Relaxed point defects in NiSnNa2O4 (P2/c)

Each is one defect in a periodic cell, named by the atoms that it adds and removes. Nearby atoms may have rearranged, and its site needn't be the most stable one. Unless it was free, the lattice is the bulk crystal's, which may come from another functional.

One Sn vacancy (Na24Ni12O48Sn11), relaxed in r2SCAN+U:
95
Lattice="-9.5831 0 -5.1543 7.37 -6.2141 -5.0723 -24.3231 0 4.9902" pbc="T T T"
Ni -2.643 -5.443 -8.952
O -7.533 -3.839 -7.749
O -4.338 -5.395 -7.578
O -9.872 -5.492 -7.539
Na -12.025 -5.465 -6.494
Sn -3.459 -3.885 -6.483
Na -17.584 -5.465 -6.419
Na -6.314 -5.486 -6.367
Na -0.677 -5.521 -6.366
Sn -9.13 -3.932 -6.394
Na -6.334 -2.26 -6.382
O -19.737 -5.492 -5.374
O -14.03 -5.413 -5.269
O -8.357 -5.396 -5.188
O -2.763 -5.405 -5.206
O 2.911 -5.418 -5.173
O -16.449 -3.822 -5.151
O -14.063 -2.357 -5.222
O -8.379 -2.355 -5.189
O -10.77 -3.792 -5.102
O -5.093 -3.828 -5.042
O 0.534 -3.843 -5.027
O -10.731 -0.703 -5.014
Na -24.266 -3.861 -3.953
Ni -10.013 -5.665 -3.879
Ni -21.324 -5.459 -3.931
Ni -15.658 -5.462 -3.89
Ni -4.367 -5.462 -3.869
Na -18.503 -3.97 -3.908
Na -12.861 -3.951 -3.917
Na -1.523 -3.97 -3.851
Sn -21.324 -2.269 -3.934
Sn -15.712 -2.291 -3.894
Sn -10.013 -2.267 -3.879
Sn -4.314 -2.291 -3.865
Na -12.86 -0.648 -3.877
Na -7.165 -0.648 -3.881
Ni 1.299 -5.459 -3.827
Na -7.165 -3.951 -3.842
O -26.196 -4.133 -2.753
O -20.56 -3.843 -2.732
O -14.932 -3.828 -2.716
O -9.256 -3.792 -2.657
O -20.545 -0.812 -2.738
O -3.581 -0.795 -2.675
O -9.294 -0.703 -2.745
O -22.936 -5.418 -2.586
O -17.262 -5.405 -2.553
O -11.669 -5.396 -2.571
O -3.577 -3.822 -2.608
O -22.953 -2.389 -2.601
O -17.358 -2.382 -2.598
O -11.647 -2.355 -2.57
O -15.002 -0.782 -2.649
O -5.995 -5.413 -2.49
O -5.963 -2.357 -2.536
O -0.324 -2.402 -2.473
O -28.606 -2.213 -2.389
Na -25.081 -2.272 -1.516
Na -19.349 -5.521 -1.392
Na -13.712 -5.486 -1.392
Sn -22.174 -3.946 -1.384
Sn -10.896 -3.932 -1.365
Na -13.692 -2.26 -1.376
Ni -27.829 -0.749 -1.425
Ni -22.174 -0.743 -1.384
Sn -16.567 -3.885 -1.276
Sn -5.221 -3.937 -1.302
Na -19.268 -2.272 -1.252
Na -8.051 -2.23 -1.324
Na -2.392 -2.23 -1.281
Ni -16.52 -0.749 -1.344
Ni -10.91 -0.697 -1.325
Ni -5.221 -0.747 -1.302
O -15.743 -2.213 -0.379
O -15.687 -5.395 -0.181
O -26.99 -2.382 -0.171
O -21.396 -2.389 -0.167
O -18.02 -0.572 -0.167
O -10.118 -2.402 -0.132
O -29.347 -0.782 -0.12
O -18.152 -4.133 -0.015
O -12.492 -3.839 -0.01
O -23.804 -0.812 -0.031
O -12.52 -0.806 0.033
O -6.862 -0.795 0.071
Na -25.829 -0.724 1.145
Na -20.083 -3.861 1.184
Sn -23.024 -2.269 1.165
Na -20.079 -0.785 1.196
Na -14.687 -0.785 1.189
Na -8.937 -0.724 1.241
O -22.245 -0.806 2.353
O -16.746 -0.572 2.553
Ni -23.856 -0.697 3.711
